Relaxed surfaces of IrLa4P2F2 (R-3m)

Miller indices refer to the conventional cell with roughly a = 4.2 Å, c = 41.1 Å. A slab's termination, or an adsorbate's site, needn't be the most stable one. Unless it was free, the lattice is the bulk crystal's, which may come from another functional.

A (0001) slab with IrLa2 beyond the crystal's formula (F2Ir2La6P2), relaxed in r2SCAN:
12
Lattice="4.2017 0 0 -2.1009 3.6388 0 0 0 32.9352" pbc="T T F"
La 0 0 7.979
Ir 0 2.426 9.375
La 2.101 1.213 11.115
P 0 0 13.09
La 0 2.426 14.668
F 2.101 1.213 15.746
F 0 2.426 17.189
La 2.101 1.213 18.267
P 0 0 19.845
La 0 2.426 21.82
Ir 2.101 1.213 23.561
La 0 0 24.956

A (0001) slab with F4La2 beyond the crystal's formula (F8Ir2La10P4), relaxed in r2SCAN:
24
Lattice="4.2017 0 0 0 7.2776 0 0 0 33.236" pbc="T T F"
La 0 0.135 7.999
F 2.101 6.429 8.728
F 0 2.128 8.877
F 0 7.083 10.322
F 2.101 3.702 10.525
La 0 2.507 11.367
La 2.101 5.997 11.443
P 2.101 1.21 12.956
P 0 4.849 13.056
La 0 0.022 14.94
La 2.101 3.617 14.99
Ir 0 2.41 16.627
Ir 2.101 6.081 16.609
La 0 4.873 18.246
La 2.101 1.191 18.296
P 2.101 3.642 20.18
P 0 0.003 20.28
La 0 2.493 21.793
La 2.101 5.984 21.869
F 0 4.788 22.711
F 2.101 1.408 22.914
F 2.101 6.363 24.359
F 0 2.062 24.508
La 2.101 1.078 25.237
